Relaxed surfaces of MgSn2Te3 (P-3m1)

Miller indices refer to the conventional cell with roughly a = 4.4 Å, c = 10.6 Å. A slab's termination, or an adsorbate's site, needn't be the most stable one. Unless it was free, the lattice is the bulk crystal's, which may come from another functional.

A (01-12) slab (5 Mg, 10 Sn and 15 Te atoms), relaxed in r2SCAN+rVV10:
30
Lattice="4.3971 0 0 0 13.1854 0 0 0 26.9628" pbc="T T F"
Te 0 4.393 7.187
Te 0 9.075 7.175
Sn 2.199 6.628 7.253
Sn 2.199 2.104 7.37
Te 0 13.009 7.414
Mg 2.199 11.004 7.601
Sn 0 4.383 10.207
Te 2.199 6.638 10.206
Sn 0 8.894 10.216
Mg 0 0.013 10.335
Te 2.199 2.081 10.342
Te 2.199 11.159 10.471
Te 0 0.194 13.368
Sn 2.199 6.574 13.449
Mg 2.199 2.2 13.481
Te 0 8.792 13.481
Sn 2.199 11.01 13.514
Te 0 4.205 13.595
Te 2.199 6.425 16.492
Te 2.199 2.318 16.621
Mg 0 4.386 16.627
Sn 0 8.691 16.747
Sn 0 0.016 16.756
Te 2.199 10.947 16.757
Mg 2.199 6.58 19.362
Te 0 4.575 19.549
Sn 2.199 2.295 19.592
Sn 2.199 10.956 19.71
Te 0 0.006 19.776
Te 0 8.51 19.788

A (01-11) slab (8 Mg, 16 Sn and 24 Te atoms), relaxed in r2SCAN+rVV10 with the first 18 atoms held:
48
Lattice="8.7943 0 0 -2.1986 11.4172 0 0 0 28.6799" pbc="T T F"
Sn 2.199 9.781 11.909
Sn 6.596 9.781 11.909
Te 2.199 0.596 12.466
Te 6.596 0.596 12.466
Mg 0 2.54 13.124
Mg 4.397 2.54 13.124
Te 2.199 4.485 13.783
Te 6.596 4.485 13.783
Sn 0 6.716 14.34
Sn 4.397 6.716 14.34
Te 2.199 8.884 14.919
Te 6.596 8.884 14.919
Sn 0 11.052 15.499
Sn 4.397 11.052 15.499
Te 0 1.866 16.056
Te 4.397 1.866 16.056
Mg 2.199 3.81 16.714
Mg 6.596 3.81 16.714
Sn 0.005 4.395 7.294
Te 2.196 6.272 7.653
Te 6.593 6.273 7.656
Sn 0.005 8.281 8.3
Sn 4.439 8.666 8.41
Te 2.238 10.805 8.888
Te 6.547 10.821 8.9
Mg 2.251 1.145 9.711
Mg 6.559 1.153 9.684
Te 0.017 3.173 10.032
Te 4.395 3.192 10.178
Sn 2.266 5.422 10.53
Sn 6.53 5.428 10.534
Te 0.002 7.641 11.214
Te 4.402 7.625 11.181
Te -0.006 5.836 17.223
Te 4.396 5.828 17.195
Sn 2.175 8.001 18.004
Sn 6.613 8.006 18.004
Te 0.006 10.214 18.515
Te 4.381 10.13 18.594
Sn 4.318 0.953 18.932
Sn 0.074 1.015 18.955
Te 2.178 3.166 19.576
Te 6.615 3.178 19.593
Mg -0.035 5.099 19.931
Mg 4.458 5.142 19.974
Te 2.314 6.833 20.872
Te 6.501 6.943 20.895
Sn 4.357 8.886 21.34

A (01-13) slab (10 Mg, 20 Sn and 30 Te atoms), relaxed in r2SCAN+rVV10 with the first 24 atoms held:
60
Lattice="8.7943 0 0 -2.1986 15.6959 0 0 0 27.3767" pbc="T T F"
Te 2.199 2.03 11.25
Te 6.596 2.03 11.25
Mg 0 0 11.553
Mg 4.397 0 11.553
Te 0 13.666 11.857
Te 4.397 13.666 11.857
Sn 2.199 11.426 12.383
Sn 6.596 11.426 12.383
Te 0 9.234 12.859
Te 4.397 9.234 12.859
Sn 2.199 7.041 13.335
Sn 6.596 7.041 13.335
Te 0 4.802 13.861
Te 4.397 4.802 13.861
Mg 2.199 2.772 14.165
Mg 6.596 2.772 14.165
Te 0 0.741 14.468
Te 4.397 0.741 14.468
Sn 0 14.198 14.994
Sn 4.397 14.198 14.994
Te 2.199 12.005 15.47
Te 6.596 12.005 15.47
Sn 0 9.813 15.947
Sn 4.397 9.813 15.947
Sn 2.205 5.575 7.381
Te 0 3.699 7.662
Te 4.397 3.682 7.663
Sn 2.204 1.669 8.228
Sn 6.61 1.356 8.31
Te 6.558 14.9 8.638
Te 2.229 14.954 8.636
Mg 0.033 13.028 9.145
Mg 4.363 13.042 9.131
Te 2.187 10.998 9.298
Te 6.603 10.981 9.312
Sn 4.467 8.736 9.893
Sn -0.054 8.771 9.885
Te 2.203 6.486 10.223
Te 6.594 6.52 10.169
Sn -0.045 4.35 10.609
Sn 4.45 4.361 10.615
Te 2.196 7.533 16.315
Te 6.593 7.619 16.273
Mg 0.014 5.481 16.791
Mg 4.377 5.501 16.802
Te 2.207 3.425 17.004
Te 6.574 3.544 17.089
Sn 0.084 1.174 17.469
Sn 4.302 1.233 17.451
Te -0.006 14.767 18.022
Te 4.398 14.734 18.051
Sn 2.282 12.479 18.421
Sn 6.534 12.622 18.389
Mg 2.18 8.272 19.04
Te 0.017 10.189 19
Te 4.375 10.242 18.987
Mg 6.678 8.131 19.06
Te -0.061 6.199 19.597
Te 4.5 6.335 19.599
Sn 6.561 4.29 19.979

A (11-22) slab (6 Mg, 12 Sn and 18 Te atoms), relaxed in r2SCAN+rVV10 with the first 14 atoms held:
36
Lattice="7.6161 0 0 0 11.6269 0 0 0 25.8959" pbc="T T F"
Sn 2.539 5.032 10.595
Sn 1.269 0.775 11.231
Te 5.077 6.808 11.32
Te 3.808 2.488 11.93
Mg 0 8.301 11.93
Te 2.539 9.795 12.54
Sn 6.347 4.2 12.63
Sn 5.077 11.57 13.266
Te 1.269 5.976 13.355
Te 0 1.656 13.966
Mg 3.808 7.47 13.966
Te 6.347 8.963 14.576
Sn 2.539 3.369 14.665
Sn 1.269 10.739 15.301
Te 5.215 8.771 7.34
Sn 1.334 2.502 7.365
Te 3.689 4.15 7.839
Mg 7.55 9.83 8.373
Te 2.238 11.499 8.407
Sn 6.24 6.332 8.539
Sn 4.966 1.891 9.203
Te 1.293 7.579 9.372
Mg 3.844 9.215 9.816
Te 7.588 3.298 9.851
Te 6.308 10.656 10.768
Te 5.117 5.115 15.128
Te 3.837 0.846 16.045
Mg 7.58 6.555 16.08
Te 2.515 8.192 16.524
Sn 6.458 2.253 16.693
Sn 5.184 9.439 17.357
Te 1.57 4.272 17.489
Mg 3.874 5.941 17.523
Te 0.119 11.62 18.057
Sn 2.474 1.642 18.531
Te 6.209 7 18.556
